Relaxed structures: Fm-3m RbF(100) on F-43m ZnTe(110)

10 cells of RbF(100) on 6 of ZnTe(110), with [021] along [001]; the film is strained by +3.3% and −2.6% in the plane and +0.1% along its normal. The learned potential PET-MAD placed the film on the substrate, for up to three pairs of terminations. DFT then relaxed up to 6 Å on each side of the interface, with the rest of the substrate held and the rest of the film rigid, and the same atoms of each slab alone.

The interface (70 F, 70 Rb, 54 Te and 54 Zn atoms), relaxed in r2SCAN+rVV10:
248
Lattice="0 12.1707 0 -12.909 0 0 0 0 51.2" pbc="T T F"
Te -10.761 4.4 6.786
Te -6.458 4.4 6.786
Te -2.155 4.4 6.786
Te -10.761 10.485 6.786
Te -6.458 10.485 6.786
Te -2.155 10.485 6.786
Zn -8.611 5.62 7.514
Zn -4.308 5.62 7.514
Zn -0.005 5.62 7.514
Zn -8.611 11.705 7.514
Zn -4.308 11.705 7.514
Zn -0.005 11.705 7.514
Zn -10.759 3.059 9.047
Zn -6.456 3.059 9.047
Zn -2.153 3.059 9.047
Zn -10.759 9.144 9.047
Zn -6.456 9.144 9.047
Zn -2.153 9.144 9.047
Te -8.609 1.528 9.151
Te -4.306 1.528 9.151
Te -0.003 1.528 9.151
Te -8.609 7.613 9.151
Te -4.306 7.613 9.151
Te -0.003 7.613 9.151
Te -10.757 4.547 11.255
Te -6.454 4.547 11.255
Te -2.151 4.547 11.255
Zn -8.605 6.075 11.298
Zn -4.302 6.075 11.298
Zn 0.001 6.075 11.298
Te -10.757 10.633 11.255
Te -6.454 10.633 11.255
Te -2.151 10.633 11.255
Zn -8.605 12.16 11.298
Zn -4.302 12.16 11.298
Zn 0.001 12.16 11.298
Te -8.606 1.521 13.421
Te -4.303 1.521 13.421
Te 0 1.521 13.421
Zn -10.758 3.043 13.421
Zn -6.455 3.043 13.421
Zn -2.151 3.043 13.421
Te -8.606 7.607 13.421
Te -4.303 7.607 13.421
Te 0 7.607 13.421
Zn -10.758 9.128 13.421
Zn -6.455 9.128 13.421
Zn -2.151 9.128 13.421
Zn -8.606 0 15.572
Zn -4.303 0 15.572
Zn 0 0 15.572
Te -10.758 4.564 15.572
Te -6.455 4.564 15.572
Te -2.151 4.564 15.572
Zn -8.606 6.085 15.572
Zn -4.303 6.085 15.572
Zn 0 6.085 15.572
Te -10.758 10.649 15.572
Te -6.455 10.649 15.572
Te -2.151 10.649 15.572
Te -8.606 1.521 17.724
Te -4.303 1.521 17.724
Te 0 1.521 17.724
Zn -10.758 3.043 17.724
Zn -6.455 3.043 17.724
Zn -2.151 3.043 17.724
Te -8.606 7.607 17.724
Te -4.303 7.607 17.724
Te 0 7.607 17.724
Zn -10.758 9.128 17.724
Zn -6.455 9.128 17.724
Zn -2.151 9.128 17.724
Zn -8.615 12.144 19.838
Zn -4.3 12.145 19.841
Zn -0.002 12.138 19.831
Te -10.764 4.576 19.868
Te -6.45 4.569 19.878
Te -2.135 4.58 19.861
Zn -12.903 6.131 19.93
Zn -8.607 6.09 19.864
Zn -4.293 6.085 19.858
Te -10.763 10.614 19.896
Te -6.458 10.629 19.886
Te -2.15 10.613 19.9
Te -0.005 1.537 21.949
Te -8.61 1.561 21.946
Te -4.287 1.563 21.948
Zn -10.783 3.09 22.047
Te -8.624 7.623 22.017
Te -4.291 7.631 22.003
Zn -6.452 3.076 22.067
Zn -2.126 3.108 22.051
Zn -10.812 9.136 22.115
Zn -6.456 9.134 22.083
Zn -2.088 9.12 22.109
Te -12.9 7.541 22.168
Zn -8.67 5.612 23.636
Zn -4.334 5.624 23.623
Zn -12.886 11.735 23.586
Zn -8.555 11.759 23.578
Zn -4.251 11.754 23.569
Te -10.783 4.345 24.307
Te -6.49 4.416 24.325
Te -2.194 4.406 24.28
Zn -0.015 5.92 24.332
Te -6.407 10.542 24.301
Te -2.126 10.529 24.348
Te -10.714 10.57 24.327
F -0.027 6.666 26.096
Rb -2.717 7.815 27.38
Rb -9.109 1.687 27.536
Rb -11.639 8.972 27.528
Rb -0.059 0.431 27.603
Rb -5.207 2.889 27.571
Rb -6.501 6.547 27.602
Rb -3.961 11.404 27.644
F -6.533 0.46 27.678
F -2.634 1.636 27.734
Rb -1.382 4.005 27.694
Rb -10.268 5.282 27.691
F -3.885 5.359 27.69
F -9.11 7.728 27.707
F -5.2 8.954 27.716
Rb -7.832 10.18 27.669
F -10.402 11.411 27.728
F -11.73 2.937 27.778
F -7.812 4.119 27.759
F -1.282 10.119 27.753
F -2.561 7.707 30.31
F -0.06 0.438 30.408
Rb -6.511 0.451 30.413
F -9.094 1.652 30.385
F -5.207 2.885 30.401
F -1.325 4.133 30.422
F -10.445 5.342 30.419
Rb -3.945 5.327 30.413
F -6.509 6.527 30.408
Rb -9.058 7.744 30.442
F -11.673 8.898 30.354
Rb -5.188 8.95 30.429
F -7.784 10.172 30.435
Rb -1.344 10.179 30.432
Rb -10.388 11.381 30.431
F -3.926 11.394 30.422
Rb -2.642 1.66 30.452
Rb -11.648 2.839 30.462
Rb -7.785 4.078 30.451
Rb -0.062 6.532 30.518
F -6.496 0.432 33.221
Rb -0.041 0.432 33.221
Rb -9.078 1.649 33.221
F -2.623 1.649 33.221
F -11.659 2.866 33.221
Rb -5.205 2.866 33.221
F -7.787 4.083 33.221
Rb -1.332 4.083 33.221
Rb -10.369 5.301 33.221
F -3.914 5.301 33.221
Rb -6.496 6.518 33.221
F -0.041 6.518 33.221
F -9.078 7.735 33.221
Rb -2.623 7.735 33.221
Rb -11.659 8.952 33.221
F -5.205 8.952 33.221
Rb -7.787 10.169 33.221
F -1.332 10.169 33.221
F -10.369 11.386 33.221
Rb -3.914 11.386 33.221
Rb -6.496 0.432 36.019
F -0.041 0.432 36.019
F -9.078 1.649 36.019
Rb -2.623 1.649 36.019
Rb -11.659 2.866 36.019
F -5.205 2.866 36.019
Rb -7.787 4.083 36.019
F -1.332 4.083 36.019
F -10.369 5.301 36.019
Rb -3.914 5.301 36.019
F -6.496 6.518 36.019
Rb -0.041 6.518 36.019
Rb -9.078 7.735 36.019
F -2.623 7.735 36.019
F -11.659 8.952 36.019
Rb -5.205 8.952 36.019
F -7.787 10.169 36.019
Rb -1.332 10.169 36.019
Rb -10.369 11.386 36.019
F -3.914 11.386 36.019
F -6.496 0.432 38.816
Rb -0.041 0.432 38.816
Rb -9.078 1.649 38.816
F -2.623 1.649 38.816
F -11.659 2.866 38.816
Rb -5.205 2.866 38.816
F -7.787 4.083 38.816
Rb -1.332 4.083 38.816
Rb -10.369 5.301 38.816
F -3.914 5.301 38.816
Rb -6.496 6.518 38.816
F -0.041 6.518 38.816
F -9.078 7.735 38.816
Rb -2.623 7.735 38.816
Rb -11.659 8.952 38.816
F -5.205 8.952 38.816
Rb -7.787 10.169 38.816
F -1.332 10.169 38.816
F -10.369 11.386 38.816
Rb -3.914 11.386 38.816
Rb -6.487 0.441 41.611
F -0.045 0.439 41.642
F -9.081 1.657 41.642
Rb -2.614 1.658 41.611
Rb -11.65 2.875 41.611
F -5.208 2.874 41.642
Rb -7.778 4.092 41.611
F -1.336 4.091 41.642
F -10.372 5.308 41.642
Rb -3.905 5.309 41.611
F -6.499 6.525 41.642
Rb -0.032 6.526 41.611
Rb -9.069 7.743 41.611
F -2.627 7.742 41.642
F -11.663 8.959 41.642
Rb -5.196 8.96 41.611
F -7.79 10.176 41.642
Rb -1.323 10.177 41.611
Rb -10.36 11.394 41.611
F -3.917 11.393 41.642
F -6.499 0.433 44.361
Rb -0.042 0.433 44.415
F -2.626 1.65 44.361
Rb -9.079 1.65 44.415
F -11.662 2.867 44.361
Rb -5.206 2.867 44.415
F -7.79 4.084 44.361
Rb -1.333 4.085 44.415
Rb -10.369 5.301 44.415
F -3.917 5.301 44.361
Rb -6.497 6.519 44.415
F -0.044 6.518 44.361
F -9.08 7.735 44.361
Rb -2.624 7.736 44.415
Rb -11.66 8.953 44.415
F -5.208 8.952 44.361
Rb -7.788 10.17 44.415
F -1.335 10.169 44.361
F -10.371 11.386 44.361
Rb -3.915 11.387 44.415

The strained slab of Fm-3m RbF(100) alone (70 F and 70 Rb atoms), relaxed in r2SCAN+rVV10:
140
Lattice="0 12.1707 0 -12.909 0 0 0 0 30.24" pbc="T T F"
Rb -0.035 0.431 6.722
Rb -9.071 1.648 6.722
Rb -5.199 2.865 6.722
Rb -1.326 4.082 6.722
Rb -10.362 5.299 6.722
Rb -6.49 6.516 6.722
Rb -2.617 7.733 6.722
Rb -11.653 8.95 6.722
Rb -7.781 10.167 6.722
Rb -3.908 11.384 6.722
F -6.491 0.431 6.777
F -2.619 1.649 6.777
F -11.655 2.866 6.777
F -7.782 4.083 6.777
F -3.91 5.3 6.777
F -0.037 6.517 6.777
F -9.073 7.734 6.777
F -5.2 8.951 6.777
F -1.328 10.168 6.777
F -10.364 11.385 6.777
Rb -6.489 0.43 9.532
F -0.037 0.432 9.501
F -9.074 1.649 9.501
Rb -2.616 1.647 9.532
Rb -11.653 2.864 9.532
F -5.201 2.866 9.501
Rb -7.78 4.081 9.532
F -1.328 4.083 9.501
F -10.365 5.3 9.501
Rb -3.907 5.298 9.532
F -6.492 6.517 9.501
Rb -0.035 6.515 9.532
Rb -9.071 7.732 9.532
F -2.619 7.734 9.501
Rb -5.198 8.95 9.532
F -11.655 8.951 9.501
F -7.783 10.168 9.501
Rb -1.326 10.167 9.532
Rb -10.362 11.384 9.532
F -3.91 11.385 9.501
F -6.489 0.429 12.324
Rb -0.034 0.429 12.324
Rb -9.07 1.646 12.324
F -2.616 1.646 12.324
F -11.652 2.863 12.324
Rb -5.198 2.863 12.324
F -7.779 4.08 12.324
Rb -1.325 4.08 12.324
Rb -10.361 5.297 12.324
F -3.907 5.297 12.324
Rb -6.489 6.514 12.324
F -0.034 6.514 12.324
F -9.07 7.731 12.324
Rb -2.616 7.731 12.324
Rb -11.652 8.948 12.324
F -5.198 8.948 12.324
Rb -7.779 10.165 12.324
F -1.325 10.165 12.324
F -10.361 11.382 12.324
Rb -3.907 11.382 12.324
Rb -6.489 0.429 15.122
F -0.034 0.429 15.122
F -9.07 1.646 15.122
Rb -2.616 1.646 15.122
Rb -11.652 2.863 15.122
F -5.198 2.863 15.122
Rb -7.779 4.08 15.122
F -1.325 4.08 15.122
F -10.361 5.297 15.122
Rb -3.907 5.297 15.122
F -6.489 6.514 15.122
Rb -0.034 6.514 15.122
Rb -9.07 7.731 15.122
F -2.616 7.731 15.122
F -11.652 8.948 15.122
Rb -5.198 8.948 15.122
F -7.779 10.165 15.122
Rb -1.325 10.165 15.122
Rb -10.361 11.382 15.122
F -3.907 11.382 15.122
F -6.489 0.429 17.919
Rb -0.034 0.429 17.919
Rb -9.07 1.646 17.919
F -2.616 1.646 17.919
F -11.652 2.863 17.919
Rb -5.198 2.863 17.919
F -7.779 4.08 17.919
Rb -1.325 4.08 17.919
Rb -10.361 5.297 17.919
F -3.907 5.297 17.919
Rb -6.489 6.514 17.919
F -0.034 6.514 17.919
F -9.07 7.731 17.919
Rb -2.616 7.731 17.919
Rb -11.652 8.948 17.919
F -5.198 8.948 17.919
Rb -7.779 10.165 17.919
F -1.325 10.165 17.919
F -10.361 11.382 17.919
Rb -3.907 11.382 17.919
Rb -6.479 0.437 20.714
F -0.037 0.436 20.745
F -9.074 1.653 20.745
Rb -2.607 1.654 20.714
Rb -11.643 2.871 20.714
F -5.201 2.87 20.745
Rb -7.77 4.088 20.714
F -1.328 4.087 20.745
F -10.365 5.304 20.745
Rb -3.898 5.305 20.714
F -6.492 6.521 20.745
Rb -0.025 6.522 20.714
Rb -9.061 7.739 20.714
F -2.619 7.738 20.745
F -11.655 8.955 20.745
Rb -5.189 8.957 20.714
F -7.783 10.172 20.745
Rb -1.316 10.174 20.714
Rb -10.352 11.391 20.714
F -3.91 11.389 20.745
F -6.491 0.429 23.464
Rb -0.035 0.43 23.518
Rb -9.071 1.647 23.518
F -2.619 1.646 23.464
F -11.655 2.863 23.464
Rb -5.198 2.864 23.518
F -7.782 4.08 23.464
Rb -1.326 4.081 23.518
Rb -10.362 5.298 23.518
F -3.909 5.297 23.464
Rb -6.489 6.515 23.518
F -0.037 6.514 23.464
F -9.073 7.731 23.464
Rb -2.617 7.732 23.518
Rb -11.653 8.949 23.518
F -5.2 8.948 23.464
Rb -7.78 10.166 23.518
F -1.328 10.166 23.464
F -10.364 11.383 23.464
Rb -3.908 11.383 23.518
